Relaxed structures: Fm-3m Au(111) on Cmc21 K2S3(010)

15 cells of Au(111) on 2 of K2S3(010), with [13-4] along [10-1]; the film is strained by +0.1% and −2.7% in the plane and +1.9% along its normal. The learned potential PET-MAD placed the film on the substrate, for up to three pairs of terminations. DFT then relaxed up to 6 Å on each side of the interface, with the rest of the substrate held and the rest of the film rigid, and the same atoms of each slab alone.

The interface (Au75K32S48), relaxed in r2SCAN+rVV10:
155
Lattice="7.2722 7.3464 0 -7.2722 7.3464 0 0 0 44.8" pbc="T T F"
K -0.013 7.215 7.209
K -0.013 14.561 7.209
K -3.645 9.565 7.361
K 3.628 9.565 7.361
S -1.967 4.864 7.817
S 1.964 4.879 7.809
S -1.967 12.21 7.817
S 1.964 12.225 7.809
S -3.634 6.049 8.244
S 3.638 6.049 8.244
S -0.003 2.369 9.161
S -0.003 9.716 9.161
S -5.597 8.538 9.607
S -1.683 8.544 9.603
S 1.675 8.538 9.607
S 5.589 8.544 9.603
K 0.001 5.654 10.204
K 0.001 13 10.204
K -3.641 3.748 10.478
K 3.631 3.748 10.478
K -3.636 7.356 11.945
K 3.636 7.356 11.945
K 0 2.042 12.245
K 0 9.389 12.245
S -1.663 4.859 12.793
S 1.663 4.859 12.793
S -1.664 12.205 12.793
S 1.664 12.205 12.793
S 0 6.037 13.244
S 0 13.383 13.244
S -3.636 9.71 14.115
S 3.636 9.71 14.115
S -5.3 8.532 14.565
S -1.973 8.532 14.565
S 1.973 8.532 14.565
S 5.3 8.532 14.565
K -3.636 5.715 15.114
K 3.636 5.715 15.114
K 0 3.683 15.413
K 0 11.029 15.413
K 0 0.01 16.881
K 0 7.356 16.881
K -3.636 9.389 17.181
K 3.636 9.389 17.181
S -1.973 4.859 17.729
S 1.973 4.859 17.729
S -1.973 12.205 17.729
S 1.973 12.205 17.729
S -3.636 6.037 18.18
S 3.636 6.037 18.18
S 0 2.363 19.05
S 0 9.71 19.05
S -5.609 8.532 19.501
S -1.664 8.532 19.501
S 1.663 8.532 19.501
S 5.609 8.532 19.501
K 0 5.715 20.05
K 0 13.062 20.05
K -3.61 3.697 20.312
K 3.648 3.702 20.29
K 3.644 7.356 21.827
K -3.655 7.435 21.901
K -0.031 1.938 22.2
K 0.012 9.3 22.159
S 1.69 4.846 22.564
S -1.65 4.963 22.595
S -1.634 12.175 22.61
S 1.723 12.232 22.551
S 0.069 6.076 23.054
S 0.033 13.344 23.112
S 3.868 9.576 24.155
S -3.696 9.616 24.308
S 2.15 8.463 24.47
S -5.359 8.531 24.885
S 5.485 8.476 24.854
K -0.02 3.768 25.032
K -3.629 5.604 24.966
K 3.669 5.654 24.953
S -2.054 8.563 25.009
K 0.187 10.929 25.047
Au -1.116 1.328 27.582
Au -5.439 8.665 27.57
Au -2.463 8.66 27.635
Au -2.516 3.794 27.83
Au 3.305 3.783 27.828
Au -1.026 6.202 27.803
Au 1.848 6.218 27.832
Au 0.425 8.675 27.839
Au 3.28 8.671 27.814
Au 0.381 13.568 27.781
Au 4.76 6.226 27.899
Au -1.075 11.142 27.922
Au 1.874 11.142 27.873
Au 0.411 3.769 27.987
Au -3.97 6.242 27.954
Au -3.964 9.425 30.141
Au 0.41 2.08 30.216
Au -5.43 7.036 30.249
Au -2.484 7.047 30.248
Au 6.226 7.036 30.239
Au 4.796 9.46 30.226
Au -3.947 4.573 30.313
Au -1.057 4.575 30.305
Au 1.877 4.56 30.312
Au 0.406 7.023 30.27
Au 3.311 7.04 30.277
Au -1.067 9.464 30.254
Au 1.861 9.478 30.284
Au -2.521 11.912 30.311
Au 0.405 11.932 30.292
Au 0.408 0.517 32.649
Au -1.047 2.966 32.649
Au 1.862 2.966 32.649
Au -2.501 5.414 32.649
Au 0.408 5.414 32.649
Au 3.317 5.414 32.649
Au -3.956 7.863 32.649
Au -1.047 7.863 32.649
Au 1.862 7.863 32.649
Au 4.771 7.863 32.649
Au -2.501 10.312 32.649
Au 0.408 10.312 32.649
Au 3.317 10.312 32.649
Au -1.047 12.761 32.649
Au 1.862 12.761 32.649
Au -1.045 1.327 35.069
Au -2.5 3.775 35.069
Au 0.409 3.775 35.069
Au 3.318 3.775 35.069
Au -3.954 6.224 35.069
Au -1.045 6.224 35.069
Au 1.864 6.224 35.069
Au 4.773 6.224 35.069
Au -5.409 8.673 35.069
Au -2.5 8.673 35.069
Au 0.409 8.673 35.069
Au 3.318 8.673 35.069
Au -1.045 11.122 35.069
Au 1.864 11.122 35.069
Au 0.409 13.571 35.069
Au 0.411 2.142 37.552
Au -3.952 4.591 37.552
Au -1.044 4.591 37.552
Au 1.865 4.591 37.552
Au -5.407 7.04 37.552
Au -2.498 7.04 37.552
Au 0.411 7.04 37.552
Au 3.32 7.04 37.552
Au 6.229 7.04 37.552
Au -3.953 9.489 37.552
Au -1.044 9.489 37.552
Au 1.865 9.489 37.552
Au 4.774 9.489 37.552
Au -2.498 11.938 37.552
Au 0.411 11.938 37.552

The strained slab of Fm-3m Au(111) alone (Au75), relaxed in r2SCAN+rVV10:
75
Lattice="7.2722 7.3464 0 -7.2722 7.3464 0 0 0 23.04" pbc="T T F"
Au -1.035 1.284 6.709
Au -2.49 3.733 6.709
Au 0.419 3.732 6.709
Au 3.328 3.732 6.709
Au -3.944 6.181 6.704
Au -1.036 6.181 6.709
Au 1.874 6.181 6.71
Au 4.783 6.181 6.71
Au -5.398 8.629 6.709
Au -2.49 8.629 6.71
Au 0.419 8.63 6.709
Au 3.328 8.63 6.709
Au -1.035 11.079 6.709
Au 1.875 11.079 6.709
Au 0.42 13.528 6.709
Au 0.422 2.087 9.148
Au -3.941 4.537 9.147
Au -1.033 4.536 9.148
Au 1.876 4.535 9.148
Au -5.395 6.984 9.147
Au -2.488 6.984 9.147
Au 0.422 6.984 9.148
Au 3.331 6.984 9.147
Au 6.24 6.984 9.148
Au -3.942 9.432 9.148
Au -1.033 9.433 9.148
Au 1.877 9.434 9.147
Au 4.785 9.434 9.147
Au -2.487 11.882 9.148
Au 0.422 11.882 9.148
Au 0.425 0.468 11.523
Au -1.03 2.917 11.523
Au 1.879 2.917 11.523
Au -2.484 5.366 11.523
Au 0.425 5.366 11.523
Au 3.334 5.366 11.523
Au -3.938 7.815 11.523
Au -1.03 7.815 11.523
Au 1.879 7.815 11.523
Au 4.788 7.815 11.523
Au -2.484 10.264 11.523
Au 0.425 10.264 11.523
Au 3.334 10.264 11.523
Au -1.029 12.712 11.523
Au 1.879 12.712 11.523
Au -1.028 1.278 13.943
Au -2.482 3.727 13.943
Au 0.426 3.727 13.943
Au 3.335 3.727 13.943
Au -3.937 6.176 13.943
Au -1.028 6.176 13.943
Au 1.881 6.176 13.943
Au 4.79 6.176 13.943
Au -5.391 8.625 13.943
Au -2.482 8.625 13.943
Au 0.426 8.625 13.943
Au 3.335 8.625 13.943
Au -1.028 11.073 13.943
Au 1.881 11.073 13.943
Au 0.426 13.522 13.943
Au 0.428 2.094 16.426
Au -3.935 4.543 16.426
Au -1.026 4.543 16.426
Au 1.883 4.543 16.426
Au -5.39 6.992 16.426
Au -2.481 6.992 16.426
Au 0.428 6.992 16.426
Au 3.337 6.992 16.426
Au 6.246 6.992 16.426
Au -3.935 9.44 16.426
Au -1.026 9.44 16.426
Au 1.883 9.44 16.426
Au 4.791 9.44 16.426
Au -2.481 11.889 16.426
Au 0.428 11.889 16.426

The interface (Au75K32S48), relaxed in r2SCAN+rVV10:
155
Lattice="7.2722 7.3464 0 -7.2722 7.3464 0 0 0 44.8" pbc="T T F"
S 0.013 2.17 6.993
S 0.013 9.516 6.993
S -5.562 8.439 7.523
S 1.71 8.439 7.523
S -1.707 8.47 7.504
S 5.565 8.47 7.504
K -0.006 5.798 7.803
K -0.006 13.145 7.803
K -3.651 10.74 8.421
K 3.621 10.74 8.421
K -3.632 7.344 9.842
K 3.641 7.344 9.842
K 0.001 2.008 10.045
K 0.001 9.354 10.045
S -1.681 4.847 10.483
S 1.674 4.85 10.485
S -1.681 12.193 10.483
S 1.674 12.197 10.485
S -0.006 6.008 10.948
S -0.006 13.354 10.948
S -3.638 9.714 11.899
S 3.635 9.714 11.899
S -5.3 8.532 12.349
S -1.973 8.532 12.349
S 1.973 8.532 12.349
S 5.3 8.532 12.349
K -3.636 5.715 12.898
K 3.636 5.715 12.898
K 0 3.683 13.197
K 0 11.029 13.197
K 0 0.01 14.665
K 0 7.356 14.665
K -3.636 9.389 14.964
K 3.636 9.389 14.964
S -1.973 4.859 15.513
S 1.973 4.859 15.513
S -1.973 12.205 15.513
S 1.973 12.205 15.513
S -3.636 6.037 15.963
S 3.636 6.037 15.963
S 0 2.363 16.834
S 0 9.71 16.834
S -5.609 8.532 17.285
S -1.664 8.532 17.285
S 1.663 8.532 17.285
S 5.609 8.532 17.285
K 0 5.715 17.833
K 0 13.062 17.833
K -3.636 3.683 18.133
K 3.636 3.683 18.133
K -3.636 7.356 19.6
K 3.636 7.356 19.6
K 0 2.042 19.9
K 0 9.389 19.9
S -1.663 4.859 20.449
S 1.663 4.859 20.449
S -1.664 12.205 20.449
S 1.664 12.205 20.449
S 0 6.053 20.893
S 0 13.402 20.884
S -3.622 9.691 21.885
S 3.622 9.692 21.884
S -5.292 8.514 22.348
S 5.292 8.514 22.347
S -1.921 8.562 22.358
S 1.921 8.564 22.356
K -3.61 5.741 22.639
K 3.607 5.742 22.638
K -0.003 3.673 22.933
K -0.002 11.144 23.07
K 0.002 7.353 24.911
K -0.001 0.119 24.989
K -3.547 9.506 25.039
K 3.548 9.506 25.037
S -1.803 4.727 25.317
S 1.792 4.716 25.318
S -2.12 12.412 25.312
S 2.108 12.402 25.311
S -3.362 6.046 25.57
S 3.344 6.045 25.569
Au -0.017 1.632 28.033
Au -1.474 4.069 27.993
Au 1.441 4.07 27.992
Au -1.448 8.965 28.009
Au 1.413 8.965 28.007
Au -0.017 6.539 28.149
Au -2.949 6.569 28.147
Au 2.914 6.57 28.147
Au -4.409 8.984 28.13
Au 4.374 8.984 28.132
Au -0.018 11.404 28.104
Au -5.87 6.538 28.156
Au 5.835 6.538 28.155
Au -2.88 11.372 28.162
Au 2.845 11.371 28.157
Au -1.464 2.486 30.516
Au 1.429 2.486 30.515
Au -2.919 4.903 30.499
Au -0.017 4.9 30.496
Au 2.884 4.904 30.5
Au -1.479 7.357 30.542
Au 1.445 7.357 30.542
Au -0.018 9.795 30.533
Au 2.882 9.797 30.549
Au -0.017 0.041 30.571
Au -4.386 7.358 30.561
Au 4.352 7.358 30.561
Au -2.917 9.796 30.55
Au -1.463 12.256 30.556
Au 1.429 12.256 30.556
Au -2.926 3.313 32.92
Au -0.017 3.313 32.92
Au 2.892 3.313 32.92
Au -4.38 5.762 32.92
Au -1.472 5.762 32.92
Au 1.437 5.762 32.92
Au 4.346 5.762 32.92
Au -5.835 8.211 32.92
Au -2.926 8.211 32.92
Au -0.017 8.211 32.92
Au 2.892 8.211 32.92
Au 5.801 8.211 32.92
Au -1.472 10.659 32.92
Au 1.437 10.659 32.92
Au -0.017 13.108 32.92
Au -0.016 1.674 35.341
Au -1.47 4.123 35.341
Au 1.439 4.123 35.341
Au -5.833 6.572 35.341
Au -2.925 6.572 35.341
Au -0.016 6.572 35.341
Au 2.893 6.572 35.341
Au 5.802 6.572 35.341
Au -4.379 9.021 35.341
Au -1.47 9.021 35.341
Au 1.439 9.021 35.341
Au 4.348 9.021 35.341
Au -2.925 11.469 35.341
Au -0.016 11.469 35.341
Au 2.893 11.469 35.341
Au -0.014 0.041 37.824
Au -1.468 2.49 37.824
Au 1.44 2.49 37.824
Au -2.923 4.939 37.824
Au -0.014 4.939 37.824
Au 2.895 4.939 37.824
Au -4.377 7.388 37.824
Au -1.468 7.388 37.824
Au 1.44 7.388 37.824
Au 4.349 7.387 37.824
Au -2.923 9.836 37.824
Au -0.014 9.836 37.824
Au 2.895 9.836 37.824
Au -1.468 12.285 37.824
Au 1.44 12.285 37.824
